Relaxed structures from a DFT study of these cases:
- a top Ni atom (originally bonded to 5 Cl) carrying 1 py (py = pyridine) on NiCl2(10-14)
- the reaction Ni(py)* + pyridine(g) → Ni(py)2* (py = pyridine) at a top Ni atom (originally bonded to 5 Cl) on NiCl2(10-14)
- the reaction Ni(py)2* + 2 Cl* → Ni vacancy + NiCl2(py)2(g) (py = pyridine) at a top Ni atom (originally bonded to 5 Cl) on NiCl2(10-14)
- the reaction Ni* + 2 Cl* → Ni vacancy + NiCl2(g) at a top Ni atom (originally bonded to 5 Cl) on NiCl2(10-14)
- a top Ni atom (originally bonded to 5 Cl) carrying 2 py (py = pyridine) on NiCl2(10-14)
- the reaction Ni* + 2 Cl* + 2 pyridine(g) → Ni vacancy + NiCl2(py)2(g) (py = pyridine) at a top Ni atom (originally bonded to 5 Cl) on NiCl2(10-14)
- the etch reaction NiCl2(s) + 2 pyridine(g) → NiCl2(py)2(g) (py = pyridine) of bulk NiCl2 (R-3m)

They can include metastable forms and reference structures, such as a clean host or a free molecule. Learned potentials proposed many of the starting structures, and made any amorphous part.

A slab (C10Cl48H10N2Ni24, net moment 48 μB), relaxed in r2SCAN+rVV10 with the first 18 atoms held:
94
Lattice="12.4831 0 0 -4.6805 11.5724 0 0 0 27.5" pbc="T T F"
Cl 9.55 1.821 6
Cl 6.689 3.749 6
Cl 3.828 5.678 6
Cl 0.968 7.607 6
Cl -1.893 9.536 6
Cl 7.73 11.464 6
Cl 4.924 1.132 6.312
Cl 2.064 3.06 6.312
Cl -0.797 4.989 6.312
Cl 8.825 6.918 6.312
Cl 5.965 8.847 6.312
Cl 3.104 10.775 6.312
Ni 7.295 1.563 6.384
Ni 4.435 3.492 6.384
Ni 1.574 5.42 6.384
Ni -1.287 7.349 6.384
Ni 8.336 9.278 6.384
Ni 5.475 11.207 6.384
Ni 4.877 1.055 8.706
Cl 7.232 1.464 8.7
Ni 1.993 2.976 8.724
Cl 4.365 3.387 8.699
Cl 1.501 5.318 8.703
Ni 8.766 6.814 8.724
Cl -1.36 7.244 8.705
Cl 3.543 8.36 8.737
Ni 5.906 8.755 8.698
Cl 8.261 9.165 8.697
Cl 0.696 10.289 8.745
Ni 3.053 10.702 8.699
Cl 5.408 11.097 8.701
Cl 2.528 0.641 8.751
Cl -0.345 2.582 8.788
Cl 9.273 4.501 8.8
Ni -0.866 4.897 8.751
Cl 6.402 6.416 8.754
Ni 2.501 0.601 11.13
Cl 4.848 0.987 11.1
Cl 1.981 2.909 11.1
Ni 6.369 6.369 11.134
Cl 8.696 6.782 11.103
Ni 3.506 8.304 11.102
Cl 5.85 8.692 11.077
Ni 0.662 10.232 11.113
Cl 3.005 10.63 11.092
Cl 0.18 0.14 11.167
Cl 9.751 2.14 11.246
Ni -0.433 2.506 11.219
Ni 9.239 4.404 11.234
Cl -0.889 4.856 11.151
Cl 3.991 5.965 11.189
Cl 1.145 7.883 11.188
Cl -1.684 9.807 11.211
Cl 6.831 4.03 11.264
Ni 0.171 0.11 13.473
Ni 3.941 5.929 13.501
Ni 1.106 7.828 13.504
Cl 3.449 8.275 13.527
Ni -1.692 9.769 13.525
Cl 0.666 10.189 13.544
Cl 2.545 0.531 13.571
Cl -0.258 2.355 13.571
Ni 6.82 4.083 13.577
Cl 9.067 4.56 13.6
Cl 6.27 6.425 13.576
Cl 5.733 11.019 13.612
Cl 4.548 3.789 13.999
Cl 1.705 5.667 14.002
Cl -1.112 7.591 14.025
Cl 8.578 9.525 14.08
Cl 7.126 1.889 14.442
Ni 9 0.702 14.773
H 9.113 3.357 15.924
H 5.387 9.777 15.895
N 3.592 10.797 15.946
H 6.392 0.062 16.04
N 10.207 1.618 16.046
H 6.763 11.547 16.24
C 10.039 2.927 16.276
C 4.372 9.753 16.27
C 2.307 10.778 16.33
C 11.341 1.03 16.46
C -1.467 3.701 16.879
H -1.631 4.765 16.989
C 3.9 8.666 16.984
C 1.758 9.715 17.027
C -0.133 1.732 17.09
H 4.571 7.846 17.203
C -0.287 3.099 17.283
H 0.707 9.735 17.283
H 0.772 1.217 17.382
C 2.565 8.637 17.359
H 0.508 3.683 17.727
H 2.158 7.785 17.889

A slab (C10Cl48H10N2Ni24, net moment 48 μB), relaxed in r2SCAN+rVV10 with the first 18 atoms held:
94
Lattice="12.4831 0 0 -4.6805 11.5724 0 0 0 27.5" pbc="T T F"
Cl 9.55 1.821 6
Cl 6.689 3.749 6
Cl 3.828 5.678 6
Cl 0.968 7.607 6
Cl -1.893 9.536 6
Cl 7.73 11.464 6
Cl 4.924 1.132 6.312
Cl 2.064 3.06 6.312
Cl -0.797 4.989 6.312
Cl 8.825 6.918 6.312
Cl 5.965 8.847 6.312
Cl 3.104 10.775 6.312
Ni 7.295 1.563 6.384
Ni 4.435 3.492 6.384
Ni 1.574 5.42 6.384
Ni -1.287 7.349 6.384
Ni 8.336 9.278 6.384
Ni 5.475 11.207 6.384
Ni 4.86 1.044 8.699
Cl 7.221 1.46 8.7
Ni 1.99 2.968 8.727
Cl 4.358 3.38 8.698
Cl 1.504 5.312 8.705
Ni 8.775 6.822 8.726
Cl -1.352 7.242 8.703
Cl 3.557 8.365 8.75
Ni 5.914 8.775 8.707
Cl 8.269 9.176 8.699
Cl 0.701 10.279 8.739
Ni 3.056 10.703 8.704
Cl 5.408 11.11 8.7
Cl 2.504 0.629 8.755
Cl -0.344 2.573 8.8
Cl 9.286 4.505 8.792
Ni -0.857 4.892 8.754
Cl 6.409 6.445 8.754
Ni 2.477 0.579 11.136
Cl 4.822 0.97 11.078
Cl 1.983 2.892 11.107
Ni 6.385 6.405 11.131
Cl 8.718 6.787 11.103
Ni 3.521 8.316 11.118
Cl 5.861 8.728 11.101
Ni 0.664 10.225 11.106
Cl 3.009 10.636 11.098
Cl 9.775 2.126 11.248
Ni -0.42 2.504 11.238
Cl 6.828 4.079 11.167
Ni 9.249 4.397 11.221
Cl -0.882 4.854 11.157
Cl 4.007 5.98 11.215
Cl 1.164 7.879 11.193
Cl -1.685 9.796 11.192
Cl 0.136 0.131 11.264
Ni 6.802 4.056 13.47
Ni 3.974 5.955 13.53
Ni 1.122 7.821 13.507
Ni -1.7 9.733 13.502
Cl 0.658 10.161 13.529
Ni 0.19 0.137 13.58
Cl 2.561 0.507 13.579
Cl 7.024 1.728 13.605
Cl -0.212 2.397 13.606
Cl 9.047 4.499 13.573
Cl 6.304 6.418 13.569
Cl 3.48 8.298 13.551
Cl 1.739 5.678 14.027
Cl -1.104 7.562 14.013
Cl 8.571 9.494 13.997
Cl 4.575 3.811 14.082
Cl 5.838 11.165 14.429
Ni 8.719 0.888 14.763
H 6.001 0.936 15.886
H 11.131 1.994 15.919
N 2.947 11.238 15.95
N 9.107 2.347 16.045
H 4.436 9.819 16.057
H 7.118 2.869 16.242
C 10.382 2.688 16.272
C 3.417 10.045 16.341
C 1.683 11.564 16.268
C 8.134 3.174 16.458
C 10.729 3.889 16.869
H -0.707 4.14 16.976
C 2.64 9.136 17.04
C 0.855 10.717 16.982
C 8.401 4.375 17.086
H -0.16 11.025 17.196
C 9.725 4.752 17.274
H 3.059 8.173 17.303
H 7.582 5.018 17.378
C 1.335 9.474 17.367
H 9.965 5.71 17.716
H 0.7 8.775 17.896

A slab (C10Cl48H10N2Ni24, net moment 48 μB), relaxed in r2SCAN+rVV10 with the first 18 atoms held:
94
Lattice="12.4831 0 0 -4.6805 11.5724 0 0 0 27.5" pbc="T T F"
Cl 9.55 1.821 6
Cl 6.689 3.749 6
Cl 3.828 5.678 6
Cl 0.968 7.607 6
Cl -1.893 9.536 6
Cl 7.73 11.464 6
Cl 4.924 1.132 6.312
Cl 2.064 3.06 6.312
Cl -0.797 4.989 6.312
Cl 8.825 6.918 6.312
Cl 5.965 8.847 6.312
Cl 3.104 10.775 6.312
Ni 7.295 1.563 6.384
Ni 4.435 3.492 6.384
Ni 1.574 5.42 6.384
Ni -1.287 7.349 6.384
Ni 8.336 9.278 6.384
Ni 5.475 11.207 6.384
Ni 4.871 1.047 8.718
Cl 7.22 1.453 8.703
Cl -0.331 2.583 8.746
Ni 2.001 2.978 8.726
Cl 4.363 3.384 8.706
Cl 9.276 4.514 8.728
Ni -0.856 4.903 8.721
Cl 1.51 5.318 8.702
Ni 8.761 6.823 8.71
Cl -1.357 7.247 8.7
Ni 5.901 8.749 8.716
Cl 8.255 9.167 8.698
Ni 3.046 10.688 8.719
Cl 5.399 11.088 8.703
Cl 2.525 0.646 8.756
Cl 6.399 6.413 8.761
Cl 3.547 8.35 8.767
Cl 0.692 10.283 8.76
Cl 0.137 0.17 11.12
Ni 2.471 0.58 11.137
Cl 4.821 0.97 11.122
Cl 9.761 2.154 11.101
Ni -0.448 2.503 11.143
Cl 1.942 2.897 11.132
Ni 9.237 4.402 11.118
Cl -0.876 4.848 11.109
Ni 6.376 6.345 11.149
Cl 8.704 6.768 11.08
Cl 5.856 8.677 11.109
Ni 0.652 10.218 11.14
Cl 2.989 10.615 11.113
Cl 6.842 3.997 11.249
Cl 4.004 5.946 11.219
Cl 1.157 7.871 11.201
Ni 3.517 8.294 11.15
Cl -1.703 9.795 11.178
Ni 0 0.015 13.404
Cl 9.179 4.487 13.444
Ni 3.991 5.854 13.53
Ni 1.107 7.794 13.507
Ni -1.788 9.703 13.486
Cl 5.523 11.403 13.459
Cl 2.411 0.452 13.568
Ni 6.915 3.97 13.59
Cl 6.327 6.324 13.582
Cl 3.466 8.224 13.594
Cl 0.601 10.141 13.578
Cl -0.354 2.35 13.691
Cl -1.149 7.527 13.937
Cl 8.431 9.422 13.891
Cl 4.632 3.692 14.004
Cl 1.72 5.614 13.99
Cl 7.578 1.96 14.62
Ni 9.939 2.01 14.652
H -0.778 4.491 15.076
N 10.148 3.539 16.045
C -1.415 4.507 15.951
H 3.935 11.262 15.954
N 10.367 0.741 16.209
H -0.301 1.659 16.539
C 4.887 11.272 16.472
C 11.572 0.798 16.787
H -0.525 6.26 16.774
C -1.284 5.501 16.907
H 8.573 2.756 17.113
C 9.315 3.545 17.094
C 5.271 10.246 17.317
H 4.598 9.417 17.489
C 7.357 11.371 17.626
C 6.533 10.287 17.894
C -2.148 5.507 17.992
H -4.131 11.443 18.043
C 9.37 4.513 18.082
H 6.872 9.482 18.533
H -2.077 6.278 18.749
H 8.664 4.481 18.901

A slab (C10Cl48H10N2Ni24, net moment 48 μB), relaxed in r2SCAN+rVV10 with the first 18 atoms held:
94
Lattice="12.4831 0 0 -4.6805 11.5724 0 0 0 27.5" pbc="T T F"
Cl 9.55 1.821 6
Cl 6.689 3.749 6
Cl 3.828 5.678 6
Cl 0.968 7.607 6
Cl -1.893 9.536 6
Cl 7.73 11.464 6
Cl 4.924 1.132 6.312
Cl 2.064 3.06 6.312
Cl -0.797 4.989 6.312
Cl 8.825 6.918 6.312
Cl 5.965 8.847 6.312
Cl 3.104 10.775 6.312
Ni 7.295 1.563 6.384
Ni 4.435 3.492 6.384
Ni 1.574 5.42 6.384
Ni -1.287 7.349 6.384
Ni 8.336 9.278 6.384
Ni 5.475 11.207 6.384
Cl 2.528 0.637 8.74
Ni 4.88 1.054 8.705
Cl 7.226 1.46 8.699
Cl -0.337 2.565 8.736
Ni 1.993 2.975 8.718
Cl 4.358 3.386 8.704
Ni -0.872 4.888 8.73
Cl 1.496 5.311 8.703
Ni 8.758 6.818 8.73
Cl -1.363 7.236 8.704
Ni 5.907 8.756 8.718
Cl 8.262 9.168 8.7
Ni 3.057 10.698 8.714
Cl 5.409 11.096 8.699
Cl 9.261 4.51 8.756
Cl 6.403 6.432 8.781
Cl 3.551 8.36 8.757
Cl 0.704 10.288 8.756
Ni 2.516 0.595 11.098
Cl 4.848 0.987 11.097
Cl 9.741 2.105 11.077
Ni -0.475 2.465 11.133
Cl 1.928 2.878 11.118
Cl -0.9 4.809 11.118
Cl 8.71 6.771 11.111
Ni 3.505 8.294 11.133
Cl 5.848 8.708 11.124
Ni 0.678 10.237 11.132
Cl 3.013 10.624 11.113
Cl 0.156 0.103 11.152
Ni 9.205 4.363 11.167
Cl 3.986 5.969 11.194
Ni 6.368 6.364 11.188
Cl 1.14 7.89 11.184
Cl -1.682 9.817 11.192
Cl 6.83 4.067 11.278
Ni 0.334 0.122 13.418
Cl 9.182 4.579 13.523
Ni 3.923 5.849 13.503
Ni 1.085 7.794 13.493
Ni -1.693 9.753 13.5
Cl 2.58 0.542 13.561
Cl -0.53 2.16 13.569
Cl 6.247 6.369 13.618
Cl 3.43 8.236 13.574
Cl 0.642 10.159 13.572
Cl 7.475 1.76 13.671
Ni 6.801 3.99 13.736
Cl 4.483 3.689 13.913
Cl 1.652 5.62 13.943
Cl -1.174 7.575 13.937
Cl 8.489 9.559 13.983
H 9.631 0.045 14.159
Ni 9.096 2.755 15.061
H 5.584 9.425 15.169
C 4.994 11.481 15.235
C 5.326 10.262 15.805
N 9.371 0.986 15.977
Cl 7.306 3.845 16.099
H 9.544 5.476 16.085
N 10.56 3.688 16.187
H -0.756 1.999 16.382
C -2.02 5.007 16.409
C -0.803 3.062 16.576
C -1.004 5.737 17.004
H -1.129 6.803 17.137
C 0.259 3.72 17.169
C 5.307 10.146 17.188
C 9.339 0.868 17.309
H 1.152 3.169 17.432
C 0.161 5.088 17.38
H 5.559 9.204 17.66
H 0.984 5.637 17.82
H 9.07 1.766 17.855
C 4.952 11.25 17.952
H 4.907 11.198 19.032
